Relaxed point defects in KNbS2 (P63/mmc)

Each is one defect in a periodic cell, named by the atoms that it adds and removes. Nearby atoms may have rearranged, and its site needn't be the most stable one. Unless it was free, the lattice is the bulk crystal's, which may come from another functional.

Nb in place of one K atom (K17Nb19S36, charge -2, atomic moments summing to 3.1 μB), loosely relaxed in r2SCAN+rVV10:
72
Lattice="10.3402 0 0 5.1701 8.9549 0 0 0 15.4846" pbc="T T T"
K 8.642 2.938 0.007
K 12.041 2.95 0.014
K 6.867 6.015 0.007
K 13.795 6.021 0.012
K 12.112 8.936 0.012
K 8.577 8.954 0.014
S 3.448 1.99 2.35
S 6.884 1.986 2.348
S 10.339 1.954 2.344
S 5.163 4.968 2.349
S 8.611 4.971 2.338
S 12.059 4.973 2.338
S 6.862 7.977 2.344
S 10.337 7.956 2.337
S 13.814 7.975 2.346
Nb 5.162 2.979 3.891
Nb 8.617 2.972 3.879
Nb 12.049 2.973 3.881
Nb 6.884 5.975 3.879
Nb 10.332 5.963 3.879
Nb 13.779 5.975 3.881
Nb 8.601 8.944 3.881
Nb 12.065 8.944 3.881
Nb 15.504 8.949 3.897
S 3.44 1.985 5.427
S 6.894 1.985 5.425
S 10.337 1.993 5.434
S 5.166 4.978 5.425
S 8.61 4.971 5.419
S 12.06 4.972 5.42
S 6.895 7.955 5.435
S 10.337 7.958 5.42
S 13.779 7.955 5.435
K 0 -0.001 7.746
K 6.892 0.004 7.75
K 3.447 5.967 7.75
K 10.336 5.969 7.74
K 3.45 0.006 7.752
K 1.729 2.984 7.752
K 5.175 2.989 7.75
K 8.614 2.984 7.752
K 6.89 5.967 7.752
S 10.347 3.986 10.043
S 8.625 6.971 10.043
S 12.06 6.965 10.043
S 1.716 0.993 10.062
S 5.174 1.006 10.058
S 8.626 0.996 10.058
S 3.457 3.979 10.059
S 6.903 3.986 10.065
S 5.174 6.971 10.058
Nb 5.182 2.994 11.614
Nb 8.644 2.993 11.592
Nb 12.061 3.002 11.592
Nb 6.911 5.993 11.594
Nb 10.341 5.972 11.589
Nb 13.783 5.98 11.595
Nb 8.628 8.949 11.593
Nb 12.069 8.95 11.595
Nb 5.17 8.953 11.631
S 5.178 0.991 13.149
S 3.447 3.989 13.148
S 6.907 3.989 13.146
S 10.345 3.992 13.147
S 8.628 6.965 13.146
S 12.053 6.959 13.135
S 1.778 1.027 13.197
S 8.596 0.983 13.176
S 5.149 6.954 13.173
Nb 0.017 0.007 14.689
K 5.168 2.984 15.477
K 10.333 5.965 15.473

Nb in place of one K atom (K17Nb19S36, charge -4), loosely relaxed in r2SCAN+rVV10:
72
Lattice="10.3402 0 0 5.1701 8.9549 0 0 0 15.4846" pbc="T T T"
K 6.968 0.005 0.01
K 1.707 2.958 -0.001
K 5.163 2.983 0.006
K 3.49 6.031 0.002
K 10.355 5.978 0.007
K 8.569 8.947 0.006
Nb 0.045 0.053 0.699
S 10.326 1.931 2.228
S 6.831 7.974 2.232
S 13.824 7.973 2.219
S 3.44 1.987 2.316
S 6.878 1.994 2.323
S 5.166 4.955 2.325
S 8.605 4.97 2.334
S 12.074 4.973 2.318
S 10.341 7.972 2.313
Nb 12.029 2.954 3.848
Nb 8.57 8.945 3.85
Nb 0.017 0.019 3.864
Nb 6.911 0.012 3.87
Nb 5.155 2.975 3.882
Nb 8.608 2.955 3.875
Nb 3.47 5.963 3.88
Nb 6.856 5.962 3.885
Nb 10.333 5.965 3.859
S 3.426 1.976 5.426
S 6.877 1.982 5.433
S 10.328 1.986 5.425
S 5.157 4.957 5.436
S 8.616 4.973 5.416
S 12.054 4.967 5.408
S 6.876 7.949 5.421
S 10.33 7.958 5.399
S 13.804 7.964 5.41
K 0.004 0.002 7.733
K 5.165 2.978 7.723
K 8.616 2.993 7.715
K 12.065 2.991 7.719
K 6.897 5.965 7.715
K 10.342 5.975 7.707
K 13.776 5.972 7.712
K 8.618 8.945 7.715
K 12.064 8.943 7.709
S 1.74 1.001 10.046
S 8.619 1.003 10.037
S 5.179 6.961 10.036
S 5.178 0.993 10.056
S 3.448 3.986 10.059
S 6.903 3.983 10.054
S 10.349 3.977 10.051
S 8.624 6.969 10.052
S 12.079 6.976 10.052
Nb 0.007 0.002 11.586
Nb 3.442 0.008 11.605
Nb 6.923 0.016 11.603
Nb 1.727 2.972 11.608
Nb 5.184 2.991 11.596
Nb 8.63 2.975 11.608
Nb 3.475 5.995 11.603
Nb 6.889 5.988 11.604
Nb 10.357 5.979 11.589
S 5.18 0.998 13.148
S 3.456 3.989 13.145
S 6.898 3.984 13.138
S 10.351 3.991 13.14
S 8.631 6.967 13.141
S 12.072 6.971 13.143
S 1.679 0.967 13.189
S 8.67 0.973 13.172
S 5.178 7.021 13.166
K 8.611 2.974 15.481
K 6.874 5.992 15.48

Nb in place of one K atom (K17Nb19S36, charge -1, atomic moments summing to 3.9 μB), loosely relaxed in r2SCAN+rVV10:
72
Lattice="10.3402 0 0 5.1701 8.9549 0 0 0 15.4846" pbc="T T T"
K 8.642 2.949 0.023
K 5.17 2.985 0.004
K 12.039 2.951 0.023
K 6.875 6.011 0.023
K 13.802 6.01 0.023
K 8.576 8.95 0.023
K 12.104 8.947 0.023
S 3.451 1.991 2.345
S 6.888 1.99 2.346
S 10.341 1.952 2.339
S 5.169 4.969 2.346
S 8.617 4.974 2.336
S 12.063 4.975 2.334
S 6.862 7.979 2.339
S 10.34 7.958 2.333
S 13.821 7.979 2.338
Nb 5.165 2.98 3.886
Nb 8.62 2.974 3.875
Nb 12.052 2.975 3.875
Nb 6.888 5.975 3.875
Nb 10.337 5.966 3.875
Nb 13.784 5.976 3.874
Nb 8.604 8.946 3.875
Nb 12.069 8.946 3.874
Nb 5.168 8.951 3.894
S 3.442 1.986 5.42
S 6.897 1.986 5.419
S 10.341 1.995 5.429
S 5.169 4.979 5.419
S 8.616 4.974 5.414
S 12.065 4.974 5.414
S 6.899 7.956 5.43
S 10.341 7.96 5.414
S 13.783 7.957 5.429
K 0.001 0.001 7.739
K 3.452 0.003 7.74
K 6.89 0.002 7.74
K 1.728 2.988 7.74
K 5.17 2.985 7.739
K 8.613 2.987 7.74
K 3.447 5.966 7.74
K 6.893 5.966 7.74
K 10.34 5.97 7.734
S 1.726 0.998 10.065
S 5.171 1.001 10.068
S 8.616 0.998 10.064
S 3.451 3.981 10.068
S 6.89 3.98 10.066
S 10.342 3.981 10.057
S 5.171 6.966 10.064
S 8.617 6.968 10.057
S 12.062 6.966 10.056
Nb 0.006 0.007 11.604
Nb 5.175 2.991 11.616
Nb 8.625 2.994 11.602
Nb 12.063 2.995 11.602
Nb 6.902 5.977 11.602
Nb 10.342 5.972 11.598
Nb 13.786 5.979 11.602
Nb 8.622 8.954 11.602
Nb 12.069 8.953 11.601
S 10.339 3.985 13.144
S 8.621 6.963 13.143
S 12.057 6.962 13.142
S 1.732 1.001 13.164
S 5.172 0.989 13.152
S 8.611 0.998 13.162
S 3.442 3.987 13.152
S 6.899 3.985 13.152
S 5.169 6.963 13.161
Nb 0.003 0.003 14.758
K 10.337 5.967 15.481

Nb in place of one K atom (K17Nb19S36, charge -3, atomic moments summing to 3.7 μB), loosely relaxed in r2SCAN+rVV10:
72
Lattice="10.3402 0 0 5.1701 8.9549 0 0 0 15.4846" pbc="T T T"
K 5.181 2.991 0.005
Nb 15.48 8.937 0.909
S 3.455 1.995 2.343
S 6.887 1.988 2.334
S 10.363 2.021 2.329
S 5.166 4.968 2.333
S 8.601 4.964 2.331
S 12.066 4.962 2.327
S 13.704 7.911 2.291
S 6.934 7.963 2.325
S 10.331 7.969 2.325
Nb 0.007 0.008 3.877
Nb 3.45 0.005 3.893
Nb 6.872 0.005 3.892
Nb 1.732 2.982 3.894
Nb 5.17 2.984 3.888
Nb 8.599 2.965 3.894
Nb 3.444 5.943 3.893
Nb 6.87 5.958 3.895
Nb 10.33 5.962 3.864
S 3.459 1.994 5.442
S 6.881 1.985 5.441
S 10.339 1.996 5.441
S 5.163 4.964 5.441
S 8.611 4.971 5.416
S 12.049 4.98 5.426
S 10.337 7.942 5.427
S 6.894 7.956 5.44
S 13.79 7.959 5.429
K 0.003 0.003 7.727
K 3.456 0.001 7.725
K 1.733 2.993 7.725
K 5.181 2.991 7.739
K 8.618 2.991 7.721
K 6.899 5.97 7.721
K 10.332 5.964 7.727
K 13.78 5.97 7.72
K 12.059 8.948 7.72
S 1.735 1.003 10.017
S 5.178 1.003 10.042
S 8.617 1.001 10.017
S 3.457 3.985 10.043
S 6.907 3.989 10.045
S 10.349 3.978 10.035
S 5.174 6.964 10.017
S 8.62 6.975 10.035
S 12.071 6.971 10.035
Nb 0.007 0.006 11.559
Nb 3.447 0.016 11.576
Nb 6.914 0.015 11.578
Nb 1.735 2.98 11.576
Nb 5.184 2.995 11.587
Nb 8.632 2.976 11.579
Nb 3.468 5.985 11.578
Nb 6.892 5.991 11.579
Nb 10.346 5.974 11.567
S 1.704 0.984 13.106
S 5.175 1.002 13.132
S 8.65 0.98 13.108
S 3.455 3.983 13.131
S 6.904 3.987 13.132
S 10.351 3.987 13.119
S 5.174 7.003 13.107
S 8.629 6.973 13.118
S 12.063 6.966 13.113
K 6.952 0.004 15.447
K 3.481 6.019 15.446
K 3.367 0.019 15.451
K 1.7 2.908 15.451
K 8.658 2.913 15.456
K 6.854 6.042 15.456
K 10.342 5.97 15.478

Nb in place of one K atom (K17Nb19S36, charge +1, atomic moments summing to 2.5 μB), loosely relaxed in r2SCAN+rVV10:
72
Lattice="10.3402 0 0 5.1701 8.9549 0 0 0 15.4846" pbc="T T T"
K 6.868 0.005 0.003
K 1.754 3.035 0.002
K 8.602 3.028 0
K 3.443 5.944 0.002
K 6.921 5.934 0
K 10.354 5.977 0.012
K 8.672 8.952 0.003
S 10.328 1.888 2.169
S 6.794 8.001 2.166
S 13.821 7.978 2.211
S 3.45 1.993 2.296
S 6.865 1.993 2.298
S 5.158 4.949 2.298
S 8.617 4.977 2.309
S 12.044 4.973 2.316
S 10.328 7.945 2.317
Nb 6.888 0.002 3.816
Nb 5.151 2.971 3.846
Nb 8.601 2.953 3.806
Nb 12.042 2.95 3.805
Nb 3.446 5.963 3.817
Nb 6.857 5.971 3.806
Nb 10.321 5.959 3.85
Nb 15.484 8.94 3.806
Nb 8.576 8.952 3.806
S 10.326 1.968 5.339
S 6.865 7.96 5.339
S 3.417 1.974 5.374
S 6.896 1.98 5.378
S 5.162 4.983 5.379
S 8.587 4.96 5.369
S 12.065 4.955 5.374
S 10.322 7.973 5.374
S 13.777 7.956 5.352
K 3.432 0 7.74
K 6.903 0.001 7.741
K 10.339 -0.001 7.74
K 1.717 2.973 7.74
K 5.17 2.984 7.744
K 8.625 2.977 7.739
K 3.451 5.977 7.741
K 6.889 5.981 7.739
K 10.34 5.971 7.737
S 1.729 0.998 10.137
S 5.181 0.981 10.113
S 8.638 1 10.137
S 3.442 3.995 10.112
S 6.923 3.996 10.11
S 10.353 3.973 10.106
S 5.185 6.98 10.135
S 8.617 6.979 10.106
S 12.093 6.982 10.106
Nb 5.188 2.996 11.633
Nb 10.363 5.985 11.636
Nb 0.021 0.013 11.67
Nb 6.929 0.003 11.672
Nb 8.652 2.991 11.67
Nb 12.063 2.989 11.674
Nb 3.467 6.001 11.671
Nb 6.914 5.999 11.67
Nb 8.618 8.954 11.674
S 5.184 1.01 13.167
S 3.469 3.984 13.167
S 6.897 3.981 13.169
S 10.352 4.007 13.184
S 8.646 6.959 13.184
S 12.066 6.964 13.182
S 1.666 0.962 13.299
S 8.704 0.967 13.292
S 5.19 7.051 13.287
Nb 0.047 0.027 15.431
K 5.175 2.986 15.471

Nb in place of one S atom (K18Nb19S35, charge +1), relaxed in r2SCAN+rVV10:
72
Lattice="10.3402 0 0 5.1701 8.9549 0 0 0 15.4846" pbc="T T T"
K 5.169 2.974 0.005
K 6.907 5.978 0.003
K 13.776 5.975 0.005
S 3.407 1.989 2.342
S 6.93 1.986 2.341
Nb 10.342 1.974 2.306
S 8.645 4.926 2.345
S 12.043 4.938 2.343
S 5.173 4.977 2.325
S 6.865 8.011 2.346
S 10.33 7.951 2.322
S 13.805 7.997 2.344
Nb 5.166 2.973 3.874
Nb 6.9 5.971 3.866
Nb 10.335 5.97 3.875
Nb 13.776 5.969 3.874
Nb 8.62 8.946 3.874
Nb 12.037 8.938 3.871
Nb 1.738 2.991 3.979
Nb 8.588 2.992 3.977
Nb 5.164 8.915 3.985
S 3.49 1.949 5.437
S 6.847 1.941 5.433
S 5.176 4.978 5.395
S 8.622 5.029 5.437
S 12.053 5.03 5.438
S 6.95 7.934 5.44
S 13.719 7.94 5.437
S 10.33 7.951 5.398
S 10.339 1.987 5.507
K 1.74 2.993 7.771
K 5.172 2.997 7.761
K 8.598 2.991 7.769
K 3.458 5.963 7.761
K 6.886 5.963 7.762
K 10.339 5.979 7.77
K 5.168 8.934 7.77
K 8.627 8.949 7.771
K 12.044 8.944 7.77
S 1.726 0.993 10.071
S 5.169 0.992 10.077
S 8.612 0.992 10.07
S 3.45 3.981 10.068
S 6.892 3.981 10.068
S 10.34 3.982 10.071
S 5.171 6.962 10.067
S 8.622 6.968 10.076
S 12.06 6.965 10.076
Nb 0.004 -0.001 11.603
Nb 3.451 0.004 11.614
Nb 6.896 0.003 11.613
Nb 1.731 2.99 11.604
Nb 5.175 2.987 11.601
Nb 8.618 2.99 11.604
Nb 3.449 5.974 11.6
Nb 6.901 5.975 11.6
Nb 10.345 5.973 11.614
S 1.719 0.996 13.14
S 8.618 0.995 13.139
S 3.466 3.991 13.128
S 6.875 3.992 13.127
S 10.34 3.975 13.14
S 5.171 6.94 13.125
S 5.17 0.999 13.154
S 8.615 6.964 13.153
S 12.067 6.962 13.153
K 5.163 8.823 15.344
K 1.829 3.046 15.355
K 8.504 3.04 15.352
K 3.434 0.009 15.474
K 6.901 0.004 15.477
K 10.341 5.952 15.473

Nb in place of one S atom (K18Nb19S35, charge -1, atomic moments summing to 1.5 μB), loosely relaxed in r2SCAN+rVV10:
72
Lattice="10.3402 0 0 5.1701 8.9549 0 0 0 15.4846" pbc="T T T"
K 6.876 0.001 0.012
K 10.336 0.115 0.025
K 5.175 3.009 0.008
K 6.876 6.01 0.013
K 13.799 6.005 0.013
K 8.629 8.947 0.009
S 3.534 1.966 2.339
S 6.818 1.97 2.347
S 8.633 4.919 2.3
S 12.052 4.904 2.293
S 5.173 4.967 2.332
S 10.334 7.917 2.311
S 6.885 8.006 2.3
S 13.788 8.006 2.292
Nb 10.332 2.829 2.588
Nb 10.333 0.073 3.796
Nb 5.168 2.963 3.935
Nb 10.34 5.944 3.85
Nb 3.458 5.99 3.863
Nb 6.878 5.998 3.863
Nb 8.633 8.928 3.872
Nb 12.033 8.921 3.872
Nb 2.077 3.046 4.008
Nb 8.259 3.07 4.017
S 10.341 2.139 5.211
S 5.173 5.015 5.41
S 10.334 7.898 5.397
S 6.85 8.008 5.383
S 13.82 8.005 5.38
S 8.577 5.085 5.467
S 12.107 5.066 5.466
S 3.566 1.854 5.57
S 6.785 1.853 5.561
K 10.334 0.13 7.638
K 1.736 2.981 7.691
K 8.615 2.995 7.693
K 10.348 5.943 7.747
K 3.479 6.022 7.726
K 6.858 6.026 7.729
K 12.046 8.862 7.75
K 5.176 3.037 7.766
K 8.626 8.853 7.751
S 1.735 1.002 10.05
S 8.606 1.007 10.048
S 5.17 1.002 10.056
S 3.442 4.007 10.054
S 6.903 4.008 10.054
S 10.344 3.973 10.059
S 5.171 7.005 10.051
S 8.63 6.956 10.076
S 12.057 6.96 10.077
Nb 3.459 0.007 11.599
Nb 6.891 0.01 11.599
Nb 10.344 0.026 11.59
Nb 1.736 2.995 11.595
Nb 5.176 3.004 11.583
Nb 8.617 2.998 11.595
Nb 6.892 6.001 11.599
Nb 10.348 5.963 11.614
Nb 13.799 6 11.599
S 1.733 0.993 13.126
S 5.17 1.016 13.142
S 8.609 0.998 13.127
S 3.47 4.011 13.12
S 6.874 4.012 13.119
S 10.344 3.961 13.141
S 5.171 7.002 13.145
S 8.622 6.967 13.15
S 12.064 6.972 13.15
K 1.897 2.961 15.398
K 8.447 2.974 15.395
K 10.344 5.89 15.482

Nb in place of one S atom (K18Nb19S35, charge -3), loosely relaxed in r2SCAN+rVV10:
72
Lattice="10.3402 0 0 5.1701 8.9549 0 0 0 15.4846" pbc="T T T"
K 5.174 3.01 0.013
K 10.342 5.861 0.006
K 3.471 6.012 0.034
K 6.87 6.021 0.035
K 8.618 8.942 0.02
K 12.04 8.94 0.022
K 10.325 0.157 0.062
S 3.557 1.935 2.333
S 6.787 1.938 2.343
S 8.602 4.936 2.296
S 12.08 4.928 2.291
S 5.173 4.959 2.34
S 10.329 7.921 2.31
S 6.876 8.021 2.312
S 13.788 8.018 2.305
Nb 10.337 2.949 2.638
Nb 10.327 0.116 3.796
Nb 10.336 5.958 3.839
Nb 5.164 2.93 3.946
Nb 6.874 6.004 3.873
Nb 13.796 5.991 3.874
Nb 8.643 8.926 3.891
Nb 12.015 8.922 3.892
Nb 2.095 2.987 3.985
Nb 8.236 3.013 3.989
S 10.337 2.156 5.206
S 5.173 5.006 5.415
S 8.566 5.058 5.448
S 10.332 7.885 5.423
S 6.833 8.016 5.398
S 13.828 8.012 5.391
S 12.108 5.043 5.456
S 3.569 1.847 5.6
S 6.78 1.847 5.589
K 10.329 0.153 7.615
K 1.736 2.98 7.661
K 8.611 2.992 7.662
K 10.342 5.92 7.716
K 3.477 6.02 7.699
K 6.866 6.026 7.704
K 8.624 8.845 7.745
K 12.042 8.849 7.742
K 5.178 3.045 7.758
S 1.737 1.009 10.039
S 5.173 1.009 10.048
S 8.608 1.01 10.041
S 3.446 4.007 10.046
S 6.911 4.012 10.046
S 10.349 3.966 10.041
S 5.176 7.011 10.033
S 8.645 6.958 10.066
S 12.059 6.955 10.065
Nb 3.458 0.015 11.59
Nb 6.89 0.01 11.588
Nb 10.348 0.027 11.585
Nb 1.732 3 11.593
Nb 5.183 3.009 11.578
Nb 8.629 3.002 11.593
Nb 10.354 5.938 11.601
Nb 3.468 6.004 11.587
Nb 6.895 6.009 11.588
S 1.735 0.999 13.126
S 5.174 1.016 13.137
S 8.608 0.997 13.119
S 3.483 4.017 13.123
S 6.876 4.02 13.124
S 5.176 7.004 13.143
S 8.627 6.968 13.149
S 12.071 6.968 13.144
S 10.348 3.951 13.154
K 1.939 2.969 15.438
K 8.404 2.956 15.442

Nb in place of one S atom (K18Nb19S35, charge -2, atomic moments summing to 0.7 μB), loosely relaxed in r2SCAN+rVV10:
72
Lattice="10.3402 0 0 5.1701 8.9549 0 0 0 15.4846" pbc="T T T"
K 5.174 3.013 0.019
K 10.342 5.882 0.014
K 6.87 6.019 0.032
K 13.812 6.017 0.031
K 8.626 8.938 0.024
K 12.043 8.942 0.025
K 10.336 0.155 0.066
S 3.556 1.938 2.326
S 6.789 1.942 2.336
S 8.608 4.932 2.298
S 12.075 4.925 2.291
S 5.171 4.961 2.335
S 10.333 7.92 2.311
S 6.882 8.017 2.303
S 13.786 8.017 2.295
Nb 10.338 2.944 2.624
Nb 10.329 0.11 3.78
Nb 10.337 5.958 3.842
Nb 5.165 2.935 3.935
Nb 6.872 6.002 3.864
Nb 13.799 5.993 3.866
Nb 8.644 8.925 3.884
Nb 12.018 8.925 3.884
Nb 2.095 2.989 3.978
Nb 8.236 3.015 3.984
S 10.338 2.158 5.187
S 5.172 5.007 5.406
S 12.107 5.044 5.448
S 8.568 5.061 5.443
S 10.334 7.889 5.416
S 6.832 8.016 5.386
S 13.83 8.014 5.379
S 3.569 1.847 5.59
S 6.778 1.849 5.58
K 10.332 0.153 7.61
K 1.737 2.981 7.662
K 8.609 2.993 7.662
K 10.343 5.924 7.716
K 3.477 6.023 7.695
K 6.862 6.025 7.7
K 8.623 8.843 7.741
K 12.046 8.85 7.738
K 5.174 3.042 7.757
S 1.737 1.005 10.049
S 8.609 1.009 10.047
S 5.174 7.007 10.045
S 5.173 1.004 10.056
S 3.444 4.008 10.054
S 6.907 4.008 10.054
S 10.346 3.97 10.057
S 8.633 6.954 10.075
S 12.059 6.956 10.074
Nb 3.462 0.008 11.6
Nb 6.894 0.01 11.599
Nb 10.347 0.028 11.591
Nb 1.738 2.996 11.598
Nb 5.179 3.006 11.586
Nb 8.621 2.998 11.598
Nb 6.894 6.001 11.599
Nb 10.35 5.959 11.614
Nb 13.803 6.001 11.599
S 1.736 0.996 13.131
S 5.174 1.015 13.143
S 8.611 0.998 13.13
S 3.47 4.012 13.125
S 6.881 4.013 13.125
S 10.346 3.959 13.147
S 5.174 7.007 13.146
S 8.625 6.966 13.149
S 12.067 6.969 13.149
K 1.912 2.959 15.448
K 8.431 2.959 15.45

S in place of one K atom (K17Nb18S37, charge -1), relaxed in r2SCAN+rVV10:
72
Lattice="10.3402 0 0 5.1701 8.9549 0 0 0 15.4846" pbc="T T T"
K 5.114 3.014 0.024
K 10.378 5.943 0.003
K 6.793 6.152 0.004
K 8.4 8.943 0.003
K 8.557 3.117 0.078
K 11.917 8.933 0.074
S 3.424 1.987 2.348
S 12.069 4.965 2.313
S 10.286 7.958 2.35
S 6.862 2.001 2.361
S 10.302 1.99 2.398
S 5.154 4.987 2.35
S 8.584 5.013 2.353
S 6.83 7.99 2.379
S 13.762 7.985 2.399
Nb 6.857 0.001 3.897
Nb 10.3 0.012 3.92
Nb 5.142 2.989 3.892
Nb 8.587 2.996 3.898
Nb 12.036 2.984 3.889
Nb 6.864 5.988 3.899
Nb 10.327 5.964 3.876
Nb 13.763 5.977 3.889
Nb 8.577 8.952 3.898
S 3.428 1.993 5.431
S 6.869 1.997 5.437
S 5.15 4.98 5.432
S 8.609 4.988 5.426
S 12.05 4.976 5.415
S 10.319 7.95 5.425
S 10.319 2.01 5.451
S 6.871 7.967 5.452
S 13.753 7.961 5.451
K 1.742 2.994 7.726
K 5.176 2.978 7.741
K 8.623 2.973 7.743
K 3.443 5.948 7.726
K 6.929 5.936 7.725
K 10.369 5.949 7.729
K 5.181 8.946 7.737
K 8.664 8.937 7.725
K 12.072 8.949 7.743
S 1.823 0.991 9.993
S 5.224 6.883 9.993
S 8.679 6.927 10.042
S 5.246 0.985 10.076
S 8.659 0.97 10.07
S 6.941 3.922 10.074
S 10.379 3.947 10.058
S 3.498 3.955 10.062
S 12.109 6.95 10.061
Nb 5.292 8.89 11.487
Nb 1.78 2.962 11.581
Nb 5.213 2.967 11.625
Nb 8.684 2.964 11.63
Nb 3.501 5.948 11.582
Nb 6.952 5.927 11.568
Nb 10.4 5.939 11.596
Nb 8.689 8.934 11.569
Nb 12.124 8.916 11.633
S 1.784 0.938 13.041
S 5.253 6.944 13.042
S 8.832 0.872 13.073
S 10.397 3.956 13.138
S 8.664 6.936 13.126
S 12.109 6.928 13.141
S 5.196 0.97 13.159
S 3.463 3.975 13.161
S 6.93 3.968 13.158
S 9.495 0.488 15.006
K 11.883 2.73 15.478
K 13.921 6.257 15.478

S in place of one K atom (K17Nb18S37, charge -3), relaxed in r2SCAN+rVV10:
72
Lattice="10.3402 0 0 5.1701 8.9549 0 0 0 15.4846" pbc="T T T"
K 5.163 2.99 0.015
S 8.587 4.961 2.321
S 12.073 4.962 2.317
S 10.33 7.98 2.317
S 3.436 1.987 2.363
S 6.887 1.984 2.365
S 5.16 4.979 2.365
S 10.331 1.973 2.46
S 6.87 7.966 2.461
S 13.788 7.965 2.46
Nb 5.16 2.982 3.906
Nb 8.61 2.983 3.918
Nb 12.047 2.985 3.919
Nb 6.887 5.968 3.918
Nb 10.326 5.963 3.858
Nb 13.766 5.966 3.917
Nb 8.607 8.944 3.918
Nb 12.047 8.943 3.918
Nb 15.497 8.95 3.976
S 3.444 1.991 5.448
S 6.88 1.989 5.45
S 8.623 4.982 5.43
S 12.036 4.983 5.43
S 10.33 7.936 5.43
S 10.334 2.012 5.491
S 5.16 4.97 5.45
S 6.907 7.948 5.49
S 13.757 7.946 5.491
K 3.474 0.002 7.735
K 1.737 3.008 7.735
K 5.168 2.986 7.741
K 8.6 3.006 7.736
K 6.904 5.946 7.736
K 13.766 5.945 7.736
K 10.335 5.967 7.732
K 12.03 8.952 7.736
K 15.508 8.954 7.736
S 1.747 1.007 9.98
S 5.173 1.017 10.041
S 8.597 1.005 9.98
S 3.467 3.97 10.041
S 6.88 3.971 10.04
S 10.342 3.983 10.02
S 5.17 6.941 9.98
S 8.623 6.964 10.021
S 12.059 6.962 10.023
Nb 0.006 0.004 11.494
Nb 3.456 0.01 11.552
Nb 6.896 0.01 11.552
Nb 1.737 2.988 11.553
Nb 5.177 2.99 11.612
Nb 8.615 2.985 11.552
Nb 3.456 5.968 11.552
Nb 6.893 5.969 11.551
Nb 10.342 5.971 11.564
S 1.715 0.988 13.01
S 8.633 0.987 13.01
S 5.172 6.98 13.009
S 6.916 3.992 13.149
S 10.343 3.974 13.105
S 8.615 6.97 13.106
S 12.067 6.966 13.107
S 5.172 0.974 13.154
S 3.43 3.992 13.152
K 3.122 0 15.479
K 7.197 0.002 15.476
S 10.326 0.006 15.478
K 8.76 2.722 15.477
K 11.898 2.713 15.478
K 10.331 5.969 15.454
K 6.731 6.243 15.478
K 13.938 6.246 15.477

S in place of one K atom (K17Nb18S37, charge -2, atomic moments summing to 0.7 μB), loosely relaxed in r2SCAN+rVV10:
72
Lattice="10.3402 0 0 5.1701 8.9549 0 0 0 15.4846" pbc="T T T"
K 5.164 2.985 0.011
S 8.59 4.962 2.318
S 12.075 4.962 2.314
S 10.332 7.98 2.313
S 3.438 1.987 2.359
S 6.887 1.986 2.36
S 10.332 1.981 2.445
S 5.161 4.977 2.361
S 6.879 7.962 2.444
S 13.787 7.963 2.444
Nb 5.159 2.981 3.898
Nb 8.605 2.985 3.909
Nb 12.052 2.985 3.908
Nb 6.887 5.962 3.909
Nb 10.328 5.964 3.853
Nb 13.77 5.962 3.907
Nb 8.61 8.946 3.908
Nb 12.047 8.946 3.907
Nb 15.499 8.95 3.954
S 3.444 1.991 5.441
S 6.881 1.99 5.442
S 5.162 4.968 5.443
S 8.626 4.983 5.421
S 12.039 4.982 5.421
S 10.332 7.939 5.421
S 10.334 2.009 5.475
S 6.905 7.949 5.475
S 13.762 7.948 5.475
K 3.469 0.001 7.736
K 10.337 -0.001 7.736
K 5.165 2.985 7.743
K 8.6 3.006 7.736
K 12.074 3.006 7.735
K 6.902 5.948 7.736
K 13.769 5.948 7.736
K 10.336 5.969 7.73
K 12.033 8.954 7.736
S 1.741 1.006 9.996
S 5.17 1.015 10.05
S 8.598 1.005 9.996
S 3.463 3.972 10.049
S 6.876 3.971 10.049
S 10.34 3.985 10.028
S 5.169 6.945 9.996
S 8.621 6.964 10.028
S 12.057 6.963 10.029
Nb 0.003 0.004 11.516
Nb 3.455 0.008 11.563
Nb 6.892 0.007 11.562
Nb 1.732 2.992 11.563
Nb 5.174 2.99 11.618
Nb 8.615 2.991 11.562
Nb 3.45 5.969 11.562
Nb 6.897 5.969 11.562
Nb 10.342 5.973 11.572
S 1.716 0.992 13.026
S 8.624 0.992 13.026
S 5.17 6.972 13.025
S 10.341 3.977 13.11
S 8.614 6.968 13.11
S 12.064 6.966 13.111
S 5.17 0.974 13.157
S 3.427 3.992 13.156
S 6.912 3.992 13.153
K 3.174 0 15.479
K 7.155 0.001 15.477
S 10.331 0.003 15.477
K 8.743 2.758 15.478
K 11.924 2.754 15.479
K 10.334 5.969 15.459
K 6.756 6.199 15.478
K 13.916 6.201 15.477
